Relaxed structures: Fm-3m Ag(110) on R-3m Sr2NI(10-14)

3 cells of Ag(110) on 1 of Sr2NI(10-14), with [001] along [1-210]; the film is strained by +3.8% and −2.0% in the plane and −0.1% along its normal. The learned potential PET-MAD placed the film on the substrate, for up to three pairs of terminations. DFT then relaxed up to 6 Å on each side of the interface, with the rest of the substrate held and the rest of the film rigid, and the same atoms of each slab alone.

The interface (24 Ag, 7 I, 7 N and 14 Sr atoms), relaxed in r2SCAN+rVV10:
52
Lattice="4.0027 0 0 0 8.9908 0 0 0 44.8" pbc="T T F"
I 4 2.681 7.121
Sr 2.003 5.628 7.294
N 4 7.154 7.759
Sr 1.998 8.935 7.822
Sr 3.999 7.328 10.226
I 2.001 4.502 10.413
N 1.999 0.099 10.459
Sr 0.001 1.787 10.71
Sr 2.001 0.141 13.095
N 0 1.863 13.41
I 0 6.358 13.41
Sr 2.001 3.584 13.725
Sr 0 1.923 16.068
N 2.001 3.645 16.383
I 2.001 8.14 16.383
Sr 0 5.366 16.699
Sr 2.001 3.705 19.041
I 0 0.931 19.357
N 0 5.427 19.357
Sr 2.001 7.148 19.672
Sr 4.002 5.505 22.006
I 2 2.717 22.337
N 1.999 7.209 22.32
Sr 4 8.907 22.603
N 3.998 0.071 25.132
Sr 1.998 7.324 25.078
I 3.998 4.578 25.249
Sr 1.996 1.703 25.53
Ag 3.998 8.945 27.456
Ag 3.997 6.013 27.842
Ag 3.997 2.994 27.922
Ag 1.996 7.537 29.037
Ag 1.996 1.443 29.052
Ag 1.996 4.511 29.176
Ag 3.997 0 30.462
Ag 3.997 2.99 30.644
Ag 3.997 6.014 30.603
Ag 1.996 1.466 32.001
Ag 1.996 4.508 32.041
Ag 1.996 7.527 31.998
Ag 3.997 0.006 33.466
Ag 3.997 3.003 33.466
Ag 3.997 6 33.466
Ag 1.995 1.507 34.887
Ag 1.995 4.504 34.887
Ag 1.995 7.5 34.887
Ag 3.995 0.006 36.383
Ag 3.995 3.003 36.383
Ag 3.995 6 36.383
Ag 1.992 1.504 37.7
Ag 1.992 4.501 37.7
Ag 1.992 7.498 37.7

The slab of R-3m Sr2NI(10-14) alone (7 I, 7 N and 14 Sr atoms), relaxed in r2SCAN+rVV10:
28
Lattice="4.0027 0 0 0 8.9908 0 0 0 32" pbc="T T F"
I 4 2.681 6.736
Sr 2.003 5.628 6.909
N 4 7.154 7.374
Sr 1.998 8.935 7.437
Sr 3.999 7.328 9.841
I 2.001 4.502 10.028
N 1.999 0.099 10.074
Sr 0.001 1.787 10.325
Sr 2.001 0.141 12.71
N 0 1.863 13.025
I 0 6.358 13.025
Sr 2.001 3.584 13.34
Sr 0 1.923 15.683
N 2.001 3.645 15.998
I 2.001 8.14 15.998
Sr 0 5.366 16.314
Sr 2.001 3.705 18.656
I 0 0.931 18.972
N 0 5.427 18.972
Sr 2.001 7.148 19.287
Sr 0 5.503 21.66
N 2.001 7.186 21.923
I 2.001 2.784 21.992
Sr 0 8.947 22.153
Sr 2.001 7.339 24.55
N 4.002 0.119 24.609
Sr 2 1.647 25.089
I 0 4.6 25.303

The strained slab of Fm-3m Ag(110) alone (24 Ag atoms), relaxed in r2SCAN+rVV10:
24
Lattice="4.0027 0 0 0 8.9908 0 0 0 23.04" pbc="T T F"
Ag 3.995 0.009 6.561
Ag 3.995 3.009 6.563
Ag 3.995 6.004 6.562
Ag 1.994 1.508 7.873
Ag 1.994 4.506 7.876
Ag 1.994 7.503 7.875
Ag 3.996 0.011 9.361
Ag 3.996 3.007 9.361
Ag 3.996 6.004 9.361
Ag 1.995 1.507 10.782
Ag 1.995 4.505 10.782
Ag 1.995 7.502 10.782
Ag 3.997 0.008 12.246
Ag 3.997 3.005 12.246
Ag 3.997 6.002 12.246
Ag 1.995 1.509 13.666
Ag 1.995 4.506 13.666
Ag 1.995 7.503 13.666
Ag 3.995 0.009 15.163
Ag 3.995 3.006 15.163
Ag 3.995 6.002 15.163
Ag 1.992 1.507 16.48
Ag 1.992 4.503 16.48
Ag 1.992 7.5 16.48
